Relaxed surfaces of Ca3PdN (Pm-3m)

Miller indices refer to the conventional cell with roughly a = 4.8 Å. A slab's termination, or an adsorbate's site, needn't be the most stable one. Unless it was free, the lattice is the bulk crystal's, which may come from another functional.

A (100) slab (6 Ca, 2 N and 2 Pd atoms), relaxed in RPBE with the first 5 atoms held:
10
Lattice="4.8695 0 0 0 4.8695 0 0 0 22.3242" pbc="T T F"
Ca 2.435 0 9.945
Ca 0 2.435 9.945
N 2.435 2.435 9.945
Pd 0 0 12.379
Ca 2.435 2.435 12.379
Ca 2.435 2.435 7.596
Pd 0 0 7.858
N 2.435 2.435 14.723
Ca 2.435 0 14.855
Ca 0 2.435 14.855

A (100) slab (6 Ca, 2 N and 2 Pd atoms), relaxed in RPBE with the first 5 atoms held:
10
Lattice="4.8695 0 0 0 4.8695 0 0 0 22.3242" pbc="T T F"
Ca 2.435 2.435 6.346
Pd 0 0 6.608
Ca 2.435 0 8.695
Ca 0 2.435 8.695
N 2.435 2.435 8.695
Ca 2.435 2.435 11.16
Pd 0 0 11.27
N 2.435 2.435 13.504
Ca 2.435 0 13.626
Ca 0 2.435 13.626

A (100) slab (6 Ca, 2 N and 2 Pd atoms), relaxed in RPBE with the first 5 atoms held:
10
Lattice="4.8695 0 0 0 4.8695 0 0 0 22.3242" pbc="T T F"
Ca 2.435 0 6.219
Ca 0 2.435 6.219
N 2.435 2.435 6.351
Pd 0 0 8.695
Ca 2.435 2.435 8.695
Ca 2.435 0 11.128
Ca 0 2.435 11.128
N 2.435 2.435 11.244
Pd 0 0 13.236
Ca 2.435 2.435 13.531

A (100) slab with H added as an adsorbate (12 Ca, 1 H, 4 N and 4 Pd atoms), relaxed in RPBE with the first 10 atoms held:
21
Lattice="4.8695 4.8695 0 -4.8695 4.8695 0 0 0 22.3242" pbc="T T F"
Ca -2.435 2.435 6.346
Ca 2.435 2.435 6.346
Pd 0 0 6.608
Pd 0 4.869 6.608
N -2.435 2.435 8.695
Ca 0 2.435 8.695
N 2.435 2.435 8.695
Ca -2.435 4.869 8.695
Ca 2.435 4.869 8.695
Ca 0 7.304 8.695
Pd 0 0 11.065
Ca -2.435 2.435 11.168
Ca 2.435 2.435 11.168
Pd 0 4.869 11.233
N -2.435 2.435 13.501
N 2.435 2.435 13.501
Ca 0 2.374 13.685
Ca -2.496 4.869 13.685
Ca 2.496 4.869 13.685
Ca 0 7.365 13.685
H 0 0 14.424

A (100) slab with H added as an adsorbate (12 Ca, 1 H, 4 N and 4 Pd atoms), relaxed in RPBE with the first 10 atoms held:
21
Lattice="4.8695 4.8695 0 -4.8695 4.8695 0 0 0 22.3242" pbc="T T F"
Ca -2.435 2.435 6.346
Ca 2.435 2.435 6.346
Pd 0 0 6.608
Pd 0 4.869 6.608
N -2.435 2.435 8.695
Ca 0 2.435 8.695
N 2.435 2.435 8.695
Ca -2.435 4.869 8.695
Ca 2.435 4.869 8.695
Ca 0 7.304 8.695
Ca -2.435 2.435 11.099
Ca 2.435 2.435 11.15
Pd 0 0 11.264
Pd 0 4.869 11.264
N -2.435 2.435 13.459
Ca -0.085 2.217 13.578
N 2.435 2.435 13.572
Ca -2.217 4.784 13.578
Ca 2.217 4.955 13.578
Ca 0.085 7.522 13.578
H 2.435 2.435 14.617

A (100) slab with CO added as an adsorbate (1 C, 12 Ca, 4 N, 1 O and 4 Pd atoms), relaxed in RPBE with the first 10 atoms held:
22
Lattice="4.8695 4.8695 0 -4.8695 4.8695 0 0 0 22.3242" pbc="T T F"
Ca -2.435 2.435 6.346
Ca 2.435 2.435 6.346
Pd 0 0 6.608
Pd 0 4.869 6.608
N -2.435 2.435 8.695
Ca 0 2.435 8.695
N 2.435 2.435 8.695
Ca -2.435 4.869 8.695
Ca 2.435 4.869 8.695
Ca 0 7.304 8.695
Ca -2.272 2.494 11.06
Pd -4.683 4.713 11.082
Pd -0.015 4.842 11.07
Ca 2.191 2.416 11.216
Ca 0.111 6.884 13.318
Ca 3.224 4.83 13.385
N 2.388 7.19 13.549
Ca -2.312 4.831 13.59
N -2.163 7.302 13.596
C -1.471 2.526 14.347
O -0.766 1.48 14.899
Ca 0.899 2.979 14.867

A (100) slab with CO added as an adsorbate (1 C, 12 Ca, 4 N, 1 O and 4 Pd atoms), relaxed in RPBE with the first 10 atoms held:
22
Lattice="4.8695 4.8695 0 -4.8695 4.8695 0 0 0 22.3242" pbc="T T F"
Ca -2.435 2.435 6.346
Ca 2.435 2.435 6.346
Pd 0 0 6.608
Pd 0 4.869 6.608
N -2.435 2.435 8.695
Ca 0 2.435 8.695
N 2.435 2.435 8.695
Ca -2.435 4.869 8.695
Ca 2.435 4.869 8.695
Ca 0 7.304 8.695
Ca -2.42 7.296 11.092
Ca -2.445 2.447 11.18
Pd 0.025 4.834 11.355
Pd 0.009 9.719 11.397
N -2.415 7.282 13.376
N -2.398 2.398 13.576
Ca -0.047 2.254 13.662
Ca -2.201 4.773 13.737
Ca 2.316 4.909 13.652
Ca 0.122 7.402 13.769
C -2.416 7.306 14.712
O -1.529 6.509 15.332

A (100) slab (12 Ca, 4 N and 4 Pd atoms), relaxed in RPBE with the first 10 atoms held:
20
Lattice="4.8695 4.8695 0 -4.8695 4.8695 0 0 0 22.3242" pbc="T T F"
Ca -2.435 2.435 6.346
Ca 2.435 2.435 6.346
Pd 0 0 6.608
Pd 0 4.869 6.608
N -2.435 2.435 8.695
Ca 0 2.435 8.695
N 2.435 2.435 8.695
Ca -2.435 4.869 8.695
Ca 2.435 4.869 8.695
Ca 0 7.304 8.695
Ca -2.434 2.434 11.158
Ca 2.43 2.434 11.158
Pd -0.004 4.871 11.264
Pd 4.867 4.867 11.265
N -2.433 2.435 13.502
N 2.434 2.435 13.502
Ca 0 2.415 13.627
Ca -2.415 4.867 13.63
Ca 2.416 4.869 13.632
Ca -0.002 7.321 13.617

A (100) slab with CaPd beyond the crystal's formula (7 Ca, 2 N and 3 Pd atoms), relaxed in r2SCAN:
12
Lattice="4.7744 0 0 0 4.7744 0 0 0 24.5688" pbc="T T F"
Ca 2.387 2.387 7.571
Pd 0 0 7.945
Ca 2.387 0 9.938
Ca 0 2.387 9.938
N 2.387 2.387 9.853
Pd 0 0 12.284
Ca 2.387 2.387 12.284
Ca 2.387 0 14.63
Ca 0 2.387 14.63
N 2.387 2.387 14.716
Pd 0 0 16.624
Ca 2.387 2.387 16.998

A (100) slab with Ca2N beyond the crystal's formula (8 Ca, 3 N and 2 Pd atoms), relaxed in r2SCAN:
13
Lattice="4.7744 0 0 0 4.7744 0 0 0 24.5688" pbc="T T F"
Ca 2.387 0 7.448
Ca 0 2.387 7.448
N 2.387 2.387 7.57
Pd 0 0 9.779
Ca 2.387 2.387 9.88
Ca 2.387 0 12.284
Ca 0 2.387 12.284
N 2.387 2.387 12.284
Ca 2.387 2.387 14.688
Pd 0 0 14.79
N 2.387 2.387 16.999
Ca 2.387 0 17.121
Ca 0 2.387 17.121

A (100) slab (18 Ca, 6 N and 6 Pd atoms), relaxed in r2SCAN with the first 14 atoms held:
30
Lattice="4.7744 0 0 0 9.5488 0 0 0 29.3431" pbc="T T F"
Pd 0 0 12.284
Ca 2.387 2.387 12.284
Pd 0 4.774 12.284
Ca 2.387 7.162 12.284
Ca 2.387 0 14.672
Ca 0 2.387 14.672
N 2.387 2.387 14.672
Ca 2.387 4.774 14.672
Ca 0 7.162 14.672
N 2.387 7.162 14.672
Pd 0 0 17.059
Ca 2.387 2.387 17.059
Pd 0 4.774 17.059
Ca 2.387 7.162 17.059
Ca 2.387 2.629 7.601
Pd 0 4.442 7.94
Ca 0 7.121 9.479
N 2.387 2.336 9.845
Ca 2.387 4.873 9.884
Ca 0 2.478 10.022
N 2.387 7.193 9.978
Ca 2.387 9.506 9.98
Ca 0 7.252 19.321
N 2.387 2.419 19.365
Ca 2.387 4.731 19.363
Ca 2.387 0.099 19.46
N 2.387 7.111 19.498
Ca 0 2.347 19.864
Pd 0 9.217 21.403
Ca 2.387 7.403 21.742
